Relaxed structures: Fd-3m MgCu2(110) on F-43m BeS(110)

1 cell of MgCu2(110) on 2 of BeS(110), with [1-10] along [001]; the film is strained by −0.9% and −0.9% in the plane and +0.9% along its normal. The learned potential PET-MAD placed the film on the substrate, for up to three pairs of terminations. DFT then relaxed up to 6 Å on each side of the interface, with the rest of the substrate held and the rest of the film rigid, and the same atoms of each slab alone.

The interface (22 Be, 20 Cu, 10 Mg and 22 S atoms), relaxed in r2SCAN+rVV10:
74
Lattice="0 4.8647 0 -6.8798 0 0 0 0 43.2" pbc="T T F"
S -5.162 3.59 6.716
S -1.722 3.59 6.716
Be -3.442 4.526 7.208
Be -0.002 4.526 7.208
S -6.878 1.22 8.524
S -3.438 1.22 8.524
Be -5.158 2.434 8.466
Be -1.718 2.434 8.466
S -5.159 3.641 10.222
S -1.72 3.641 10.222
Be -6.879 4.861 10.252
Be -3.439 4.861 10.252
S -3.44 1.216 11.946
S 0 1.216 11.946
Be -5.16 2.432 11.946
Be -1.72 2.432 11.946
Be -3.44 0 13.666
Be 0 0 13.666
S -5.16 3.648 13.666
S -1.72 3.648 13.666
S -3.44 1.216 15.386
S 0 1.216 15.386
Be -5.16 2.432 15.386
Be -1.72 2.432 15.386
Be -3.44 0 17.105
Be 0 0 17.105
S -5.16 3.648 17.105
S -1.72 3.648 17.105
S -3.44 1.216 18.825
S 0 1.216 18.825
Be -5.16 2.432 18.825
Be -1.72 2.432 18.825
S -1.718 3.647 20.532
S -5.166 3.651 20.532
Be -3.438 4.861 20.541
Be -0.005 0.004 20.554
Be -5.163 2.399 22.206
Be -1.725 2.431 22.241
S -3.441 1.222 22.256
S -0.006 1.208 22.307
S -5.151 3.566 23.944
S -1.748 3.68 23.93
Be -3.477 4.833 23.918
Be -6.861 4.757 23.965
Cu -1.772 2.269 25.626
Cu -5.024 0.042 25.703
Mg -4.371 2.36 26.654
Cu -0.014 1.119 26.816
Mg -2.521 4.817 26.771
Cu -6.876 3.574 26.857
Cu -1.734 2.342 28.02
Cu -5.15 4.796 28.059
Mg -5.992 2.35 29.24
Cu -3.427 3.57 29.235
Cu -3.43 1.14 29.279
Mg -0.871 4.788 29.258
Cu -1.702 2.357 30.482
Cu -5.154 4.783 30.49
Cu -6.869 1.137 31.731
Mg -4.292 2.354 31.731
Cu -6.87 3.57 31.732
Mg -2.567 4.786 31.732
Cu -1.71 2.353 32.965
Cu -5.149 4.785 32.965
Mg -6.027 2.352 34.113
Mg -0.835 4.784 34.114
Cu -3.431 1.137 34.162
Cu -3.43 3.569 34.162
Cu -1.801 2.352 35.499
Cu -5.064 4.785 35.495
Cu -6.871 1.138 36.458
Mg -4.386 2.353 36.524
Cu -6.872 3.57 36.459
Mg -2.485 4.784 36.52

The strained slab of Fd-3m MgCu2(110) alone (20 Cu and 10 Mg atoms), relaxed in r2SCAN+rVV10:
30
Lattice="0 4.8647 0 -6.8798 0 0 0 0 24" pbc="T T F"
Cu -1.843 2.338 6.586
Cu -5.037 4.77 6.585
Mg -4.362 2.338 7.65
Cu 0 1.122 7.696
Cu 0 3.554 7.696
Mg -2.517 4.771 7.651
Cu -1.725 2.338 8.91
Cu -5.153 4.771 8.909
Cu -3.439 1.122 10.133
Mg -6.012 2.338 10.148
Cu -3.439 3.555 10.134
Mg -0.867 4.77 10.148
Cu -1.715 2.338 11.354
Cu -5.163 4.77 11.353
Cu -6.879 1.122 12.604
Mg -4.302 2.338 12.604
Cu 0.001 3.554 12.604
Mg -2.577 4.771 12.604
Cu -1.719 2.337 13.838
Cu -5.159 4.77 13.837
Cu -3.441 1.122 15.035
Mg -6.037 2.337 14.986
Cu -3.439 3.554 15.035
Mg -0.844 4.769 14.987
Cu -1.811 2.336 16.372
Cu -5.073 4.77 16.367
Cu 0 1.123 17.331
Cu -0.002 3.555 17.332
Mg -4.395 2.337 17.397
Mg -2.494 4.769 17.393

The interface (22 Be, 20 Cu, 10 Mg and 22 S atoms), relaxed in r2SCAN+rVV10:
74
Lattice="0 4.8647 0 -6.8798 0 0 0 0 43.2" pbc="T T F"
S -5.162 3.59 6.524
S -1.722 3.59 6.524
Be -3.442 4.526 7.015
Be -0.002 4.526 7.015
S -6.878 1.22 8.332
S -3.438 1.22 8.332
Be -5.158 2.434 8.274
Be -1.718 2.434 8.274
S -5.159 3.641 10.03
S -1.72 3.641 10.03
Be -6.879 4.861 10.06
Be -3.439 4.861 10.06
S -3.44 1.216 11.753
S 0 1.216 11.753
Be -5.16 2.432 11.753
Be -1.72 2.432 11.753
Be -3.44 0 13.473
Be 0 0 13.473
S -5.16 3.648 13.473
S -1.72 3.648 13.473
S -3.44 1.216 15.193
S 0 1.216 15.193
Be -5.16 2.432 15.193
Be -1.72 2.432 15.193
Be -3.44 0 16.913
Be 0 0 16.913
S -5.16 3.648 16.913
S -1.72 3.648 16.913
S -3.44 1.216 18.633
S 0 1.216 18.633
Be -5.16 2.432 18.633
Be -1.72 2.432 18.633
S -5.166 3.649 20.327
S -1.698 3.647 20.345
Be -3.43 4.838 20.314
Be -6.874 0.015 20.383
S -3.415 1.24 21.984
Be -5.175 2.397 22.002
Be -1.676 2.42 22.041
S -6.871 1.182 22.173
Be -3.467 0.045 23.655
S -5.091 3.638 23.651
S -1.715 3.631 23.793
Be -6.765 4.802 24.04
Cu -3.278 2.054 24.797
Cu -5.138 0.919 25.893
Mg -0.747 2.171 25.928
Cu -5.145 3.356 25.971
Mg -2.58 4.657 26.126
Cu 0 4.661 27.041
Cu -3.445 2.155 27.207
Cu -1.665 3.389 28.333
Cu -1.682 0.965 28.402
Mg -6.003 2.179 28.366
Mg -4.315 4.592 28.421
Cu -3.39 2.18 29.632
Cu -6.848 4.607 29.593
Cu -5.128 0.956 30.856
Mg -0.826 2.172 30.856
Cu -5.128 3.388 30.855
Mg -2.551 4.605 30.855
Cu -3.395 2.172 32.061
Cu -6.842 4.604 32.092
Cu -1.679 0.952 33.295
Mg -6.002 2.171 33.28
Cu -1.679 3.393 33.295
Mg -4.282 4.603 33.262
Cu -3.407 2.173 34.48
Cu -0.02 4.604 34.614
Cu -5.137 0.955 35.678
Mg -0.765 2.17 35.745
Cu -5.135 3.39 35.68
Mg -2.617 4.602 35.747
Cu -3.297 2.169 36.805

The strained slab of Fd-3m MgCu2(110) alone (20 Cu and 10 Mg atoms), relaxed in r2SCAN+rVV10:
30
Lattice="0 4.8647 0 -6.8798 0 0 0 0 25.6" pbc="T T F"
Cu -3.296 2.148 6.816
Mg -0.717 2.148 7.852
Mg -2.586 4.58 7.889
Cu -5.112 0.921 7.981
Cu -5.112 3.375 7.981
Cu -0.014 4.58 9.008
Cu -3.371 2.148 9.125
Cu -1.654 0.934 10.333
Mg -5.982 2.148 10.344
Cu -1.654 3.362 10.332
Mg -4.244 4.581 10.364
Cu -6.817 4.581 11.539
Cu -3.374 2.148 11.566
Cu -5.098 0.933 12.804
Mg -0.796 2.149 12.804
Cu -5.098 3.365 12.803
Mg -2.521 4.581 12.803
Cu -3.365 2.148 14.009
Cu -6.812 4.581 14.04
Cu -1.649 0.928 15.244
Mg -5.972 2.147 15.228
Cu -1.649 3.37 15.243
Mg -4.252 4.58 15.21
Cu -3.377 2.149 16.428
Cu -6.87 4.58 16.562
Cu -5.107 0.932 17.626
Cu -5.105 3.367 17.628
Mg -0.735 2.147 17.692
Mg -2.587 4.579 17.695
Cu -3.267 2.145 18.753

The interface (22 Be, 20 Cu, 10 Mg and 22 S atoms), relaxed in r2SCAN+rVV10:
74
Lattice="0 4.8647 0 -6.8798 0 0 0 0 43.2" pbc="T T F"
S -5.162 3.59 6.621
S -1.722 3.59 6.621
Be -3.442 4.526 7.112
Be -0.002 4.526 7.112
S -6.878 1.22 8.429
S -3.438 1.22 8.429
Be -5.158 2.434 8.371
Be -1.718 2.434 8.371
S -5.159 3.641 10.127
S -1.72 3.641 10.127
Be -6.879 4.861 10.157
Be -3.439 4.861 10.157
S -3.44 1.216 11.85
S 0 1.216 11.85
Be -5.16 2.432 11.85
Be -1.72 2.432 11.85
Be -3.44 0 13.57
Be 0 0 13.57
S -5.16 3.648 13.57
S -1.72 3.648 13.57
S -3.44 1.216 15.29
S 0 1.216 15.29
Be -5.16 2.432 15.29
Be -1.72 2.432 15.29
Be -3.44 0 17.01
Be 0 0 17.01
S -5.16 3.648 17.01
S -1.72 3.648 17.01
S -3.44 1.216 18.73
S 0 1.216 18.73
Be -5.16 2.432 18.73
Be -1.72 2.432 18.73
S -5.152 3.641 20.446
S -1.715 3.659 20.42
Be -6.862 4.863 20.44
Be -3.444 4.864 20.46
Be -1.715 2.377 22.057
S -6.864 1.217 22.157
S -3.427 1.216 22.197
Be -5.134 2.454 22.176
S -1.737 3.522 23.77
Be -0.122 4.785 23.784
S -5.131 3.753 23.87
Be -3.305 0.07 23.977
Cu -1.435 1.967 25.607
Cu -1.379 4.483 25.843
Mg -3.928 3.066 25.922
Mg -5.778 0.689 25.957
Cu -3.256 0.71 26.815
Cu -6.677 3.109 27.053
Mg -0.647 0.711 28.234
Cu -4.897 1.911 28.209
Mg -2.308 3.145 28.242
Cu -4.885 4.334 28.219
Cu -3.139 0.711 29.381
Cu -6.593 3.127 29.478
Mg -5.763 0.705 30.683
Cu -1.461 1.92 30.683
Mg -4.038 3.137 30.683
Cu -1.461 4.353 30.683
Cu -3.186 0.704 31.899
Cu -6.617 3.136 31.901
Mg -0.599 0.703 33.113
Cu -4.9 1.922 33.123
Mg -2.324 3.135 33.112
Cu -4.902 4.355 33.123
Cu -3.176 0.705 34.342
Cu -6.624 3.137 34.343
Mg -5.818 0.703 35.61
Cu -1.462 1.921 35.581
Mg -3.989 3.136 35.609
Cu -1.461 4.353 35.582
Cu -3.323 0.704 36.679
Cu -6.483 3.134 36.682

The strained slab of Fd-3m MgCu2(110) alone (20 Cu and 10 Mg atoms), relaxed in r2SCAN+rVV10:
30
Lattice="0 4.8647 0 -6.8798 0 0 0 0 24" pbc="T T F"
Mg -5.827 0.687 6.546
Mg -3.909 3.119 6.546
Cu -1.427 1.903 6.639
Cu -1.428 4.335 6.639
Cu -3.231 0.687 7.603
Cu -6.504 3.119 7.602
Cu -4.867 1.904 8.944
Cu -4.868 4.337 8.944
Mg -0.576 0.687 8.969
Mg -2.278 3.119 8.969
Cu -3.144 0.687 10.138
Cu -6.589 3.119 10.139
Mg -5.729 0.688 11.401
Cu -1.427 1.904 11.402
Mg -4.004 3.12 11.401
Cu -1.426 4.336 11.401
Cu -3.152 0.687 12.617
Cu -6.582 3.12 12.619
Mg -0.565 0.686 13.831
Cu -4.866 1.905 13.841
Mg -2.29 3.119 13.83
Cu -4.868 4.338 13.841
Cu -3.142 0.688 15.06
Cu -6.59 3.12 15.061
Mg -5.783 0.686 16.328
Cu -1.428 1.904 16.299
Mg -3.955 3.119 16.328
Cu -1.427 4.336 16.3
Cu -3.289 0.687 17.397
Cu -6.449 3.118 17.4
